Relaxed crystal structures

Hf2NiAs (P21/m), relaxed in r2SCAN:
{"group": "P2_1/m", "cell": {"a": 5.253, "b": 3.65, "c": 7.534, "beta": 109.27}, "sites": [["Hf", "2e", 0.2044, 0.25, 0.42], ["Hf", "2e", 0.7301, 0.25, 0.934], ["Ni", "2e", 0.1362, 0.25, 0.7959], ["As", "2e", 0.6339, 0.25, 0.2915]]}

Hf2MoIn (P4/mmm), relaxed in r2SCAN:
{"group": "P4/mmm", "cell": {"a": 3.451, "c": 6.706}, "sites": [["Hf", "2g", 0, 0, 0.2239], ["Mo", "1c", 0.5, 0.5, 0], ["In", "1d", 0.5, 0.5, 0.5]]}

Hf2MoIn (Fm-3m), relaxed in r2SCAN:
{"group": "Fm-3m", "cell": {"a": 6.805}, "sites": [["Hf", "8c", 0.25, 0.25, 0.25], ["Mo", "4a", 0, 0, 0], ["In", "4b", 0.5, 0.5, 0.5]]}

Hf2CoIn (C2/m), relaxed in r2SCAN:
{"group": "C2/m", "cell": {"a": 13.152, "b": 3.312, "c": 7.121, "beta": 96.43}, "sites": [["Hf", "4i", 0.0536, 0, 0.3083], ["Hf", "4i", 0.2322, 0, 0.6771], ["Co", "4i", 0.4062, 0, 0.4205], ["In", "4i", 0.3867, 0, 0.0371]]}

Hf2CoIn (Fm-3m), relaxed in r2SCAN:
{"group": "Fm-3m", "cell": {"a": 6.702}, "sites": [["Hf", "8c", 0.25, 0.25, 0.25], ["Co", "4a", 0, 0, 0], ["In", "4b", 0.5, 0.5, 0.5]]}

Hf2CoAs (P21/m), relaxed in r2SCAN:
{"group": "P2_1/m", "cell": {"a": 5.272, "b": 3.653, "c": 7.504, "beta": 108.63}, "sites": [["Hf", "2e", 0.1895, 0.25, 0.4128], ["Hf", "2e", 0.7379, 0.25, 0.9412], ["Co", "2e", 0.1269, 0.25, 0.7897], ["As", "2e", 0.6258, 0.25, 0.291]]}

Hf2NbAl (Fm-3m), relaxed in r2SCAN:
{"group": "Fm-3m", "cell": {"a": 6.765}, "sites": [["Hf", "8c", 0.25, 0.25, 0.25], ["Nb", "4a", 0, 0, 0], ["Al", "4b", 0.5, 0.5, 0.5]]}

Hf2NbIn (P4/mmm), relaxed in r2SCAN:
{"group": "P4/mmm", "cell": {"a": 3.517, "c": 6.753}, "sites": [["Hf", "2g", 0, 0, 0.231], ["Nb", "1c", 0.5, 0.5, 0], ["In", "1d", 0.5, 0.5, 0.5]]}

Hf2NbIn (Fm-3m), relaxed in r2SCAN:
{"group": "Fm-3m", "cell": {"a": 6.9}, "sites": [["Hf", "8c", 0.25, 0.25, 0.25], ["Nb", "4a", 0, 0, 0], ["In", "4b", 0.5, 0.5, 0.5]]}
